Relaxed crystal structures

SmPt4In (F-43m), relaxed in r2SCAN:
{"group": "F-43m", "cell": {"a": 7.624}, "sites": [["Sm", "4a", 0, 0, 0], ["Pt", "16e", 0.6245, 0.6245, 0.6245], ["In", "4c", 0.25, 0.25, 0.25]]}

Pt4AgAu (P3m1), relaxed in r2SCAN:
{"group": "P3m1", "cell": {"a": 2.796, "c": 14.072}, "sites": [["Ag", "1a", 0, 0, 0], ["Pt", "1b", "1/3", "2/3", 0.1678], ["Pt", "1c", "2/3", "1/3", 0.3313], ["Pt", "1a", 0, 0, 0.4931], ["Pt", "1b", "1/3", "2/3", 0.6557], ["Au", "1c", "2/3", "1/3", 0.8268]]}

Pt4AgAu (P3m1), relaxed in r2SCAN:
{"group": "P3m1", "cell": {"a": 5.616, "c": 13.963}, "sites": [["Pt", "1a", 0, 0, 0.003], ["Ag", "3d", 0.4998, 0.5002, -0.0037], ["Pt", "1c", "2/3", "1/3", 0.1671], ["Pt", "3d", 0.1662, 0.8338, 0.1639], ["Pt", "1b", "1/3", "2/3", 0.3241], ["Pt", "3d", 0.8335, 0.1665, 0.3296], ["Pt", "1a", 0, 0, 0.4914], ["Pt", "3d", 0.4997, 0.5003, 0.4905], ["Ag", "1c", "2/3", "1/3", 0.6598], ["Pt", "3d", 0.1654, 0.8346, 0.6516], ["Au", "1b", "1/3", "2/3", 0.8178], ["Au", "3d", 0.8349, 0.1651, 0.8278]]}

Pt4AgAu (Cm), relaxed in r2SCAN:
{"group": "Cm", "cell": {"a": 12.194, "b": 2.801, "c": 17.248, "beta": 103.32}, "sites": [["Ag", "2a", 0, 0, 0.029], ["Ag", "2a", 0.337, 0, 0.0899], ["Ag", "2a", 0.6646, 0, 0.1437], ["Pt", "2a", -0.0003, 0, 0.2042], ["Pt", "2a", 0.3355, 0, 0.2565], ["Pt", "2a", 0.6708, 0, 0.3093], ["Pt", "2a", 0.0059, 0, 0.3654], ["Pt", "2a", 0.3374, 0, 0.4182], ["Pt", "2a", 0.6711, 0, 0.4728], ["Pt", "2a", 0.0026, 0, 0.5254], ["Pt", "2a", 0.3358, 0, 0.5795], ["Pt", "2a", 0.6678, 0, 0.6328], ["Pt", "2a", 0.0014, 0, 0.6876], ["Pt", "2a", 0.3361, 0, 0.7412], ["Pt", "2a", 0.671, 0, 0.7939], ["Au", "2a", 0.0073, 0, 0.8552], ["Au", "2a", 0.335, 0, 0.9102], ["Au", "2a", 0.672, 0, 0.9738]]}

Pt4AgAu (C2/m), relaxed in r2SCAN:
{"group": "C2/m", "cell": {"a": 12.163, "b": 2.811, "c": 34.522, "beta": 103.36}, "sites": [["Au", "4i", 0.1693, 0, 0.0166], ["Au", "4i", 0.4995, 0, 0.045], ["Au", "4i", 0.8366, 0, 0.0769], ["Ag", "4i", 0.1648, 0, 0.1048], ["Ag", "4i", 0.5012, 0, 0.1352], ["Ag", "4i", 0.8288, 0, 0.1622], ["Pt", "4i", 0.1638, 0, 0.1923], ["Pt", "4i", 0.4997, 0, 0.2185], ["Pt", "4i", 0.8349, 0, 0.2449], ["Pt", "4i", 0.1702, 0, 0.273], ["Pt", "4i", 0.5021, 0, 0.2993], ["Pt", "4i", 0.836, 0, 0.3265], ["Pt", "4i", 0.1685, 0, 0.3531], ["Pt", "4i", 0.5013, 0, 0.3797], ["Pt", "4i", 0.8344, 0, 0.4066], ["Pt", "4i", 0.1671, 0, 0.4331], ["Pt", "4i", 0.5005, 0, 0.4599], ["Pt", "4i", 0.8335, 0, 0.4867]]}

CePt4In (F-43m), relaxed in r2SCAN:
{"group": "F-43m", "cell": {"a": 7.621}, "sites": [["Ce", "4a", 0, 0, 0], ["Pt", "16e", 0.6244, 0.6244, 0.6244], ["In", "4c", 0.25, 0.25, 0.25]]}

CePt4Ga (Cmmm), relaxed in r2SCAN:
{"group": "Cmmm", "cell": {"a": 5.561, "b": 8.832, "c": 4.423}, "sites": [["Ce", "2a", 0, 0, 0], ["Pt", "4i", 0, 0.3369, 0], ["Pt", "4f", 0.25, 0.25, 0.5], ["Ga", "2c", 0.5, 0, 0.5]]}

Pt4AgAu (C2/m), relaxed in r2SCAN:
{"group": "C2/m", "cell": {"a": 8.868, "b": 3.964, "c": 32.704, "beta": 93}, "sites": [["Au", "4i", 0.1523, 0, 0.0156], ["Au", "4i", 0.4583, 0, 0.0459], ["Au", "4i", 0.7654, 0, 0.0757], ["Ag", "4i", 0.0727, 0, 0.1058], ["Ag", "4i", 0.3836, 0, 0.1348], ["Ag", "4i", 0.6906, 0, 0.1623], ["Pt", "4i", 0.9975, 0, 0.1931], ["Pt", "4i", 0.3056, 0, 0.2187], ["Pt", "4i", 0.6119, 0, 0.2454], ["Pt", "4i", 0.9159, 0, 0.2732], ["Pt", "4i", 0.218, 0, 0.2995], ["Pt", "4i", 0.5202, 0, 0.3265], ["Pt", "4i", 0.8223, 0, 0.353], ["Pt", "4i", 0.1256, 0, 0.3795], ["Pt", "4i", 0.4296, 0, 0.4064], ["Pt", "4i", 0.7348, 0, 0.433], ["Pt", "4i", 0.041, 0, 0.4598], ["Pt", "4i", 0.347, 0, 0.4866]]}

PdPt4Au (C2/m), relaxed in PBEsol:
{"group": "C2/m", "cell": {"a": 8.791, "b": 3.93, "c": 31.851, "beta": 93.29}, "sites": [["Au", "4i", 0.1534, 0, 0.0154], ["Au", "4i", 0.4615, 0, 0.0456], ["Au", "4i", 0.7685, 0, 0.075], ["Pd", "4i", 0.075, 0, 0.1029], ["Pd", "4i", 0.3828, 0, 0.1309], ["Pd", "4i", 0.6879, 0, 0.1579], ["Pt", "4i", 0.9934, 0, 0.185], ["Pt", "4i", 0.2974, 0, 0.2122], ["Pt", "4i", 0.6008, 0, 0.2394], ["Pt", "4i", 0.9044, 0, 0.267], ["Pt", "4i", 0.208, 0, 0.2942], ["Pt", "4i", 0.5127, 0, 0.3218], ["Pt", "4i", 0.8183, 0, 0.3491], ["Pt", "4i", 0.1242, 0, 0.3765], ["Pt", "4i", 0.4301, 0, 0.404], ["Pt", "4i", 0.7358, 0, 0.4314], ["Pt", "4i", 0.0416, 0, 0.4589], ["Pt", "4i", 0.3472, 0, 0.4863]]}

PdPt4Au (C2/m), relaxed in r2SCAN:
{"group": "C2/m", "cell": {"a": 8.857, "b": 3.951, "c": 32.131, "beta": 93.34}, "sites": [["Au", "4i", 0.1532, 0, 0.0156], ["Au", "4i", 0.4611, 0, 0.0462], ["Au", "4i", 0.7682, 0, 0.0759], ["Pd", "4i", 0.075, 0, 0.1037], ["Pd", "4i", 0.3834, 0, 0.1319], ["Pd", "4i", 0.6888, 0, 0.1589], ["Pt", "4i", 0.9948, 0, 0.1861], ["Pt", "4i", 0.2989, 0, 0.2132], ["Pt", "4i", 0.602, 0, 0.2402], ["Pt", "4i", 0.9053, 0, 0.2678], ["Pt", "4i", 0.2086, 0, 0.2949], ["Pt", "4i", 0.5132, 0, 0.3224], ["Pt", "4i", 0.8188, 0, 0.3496], ["Pt", "4i", 0.1247, 0, 0.3769], ["Pt", "4i", 0.4305, 0, 0.4044], ["Pt", "4i", 0.7363, 0, 0.4317], ["Pt", "4i", 0.0421, 0, 0.459], ["Pt", "4i", 0.3474, 0, 0.4864]]}
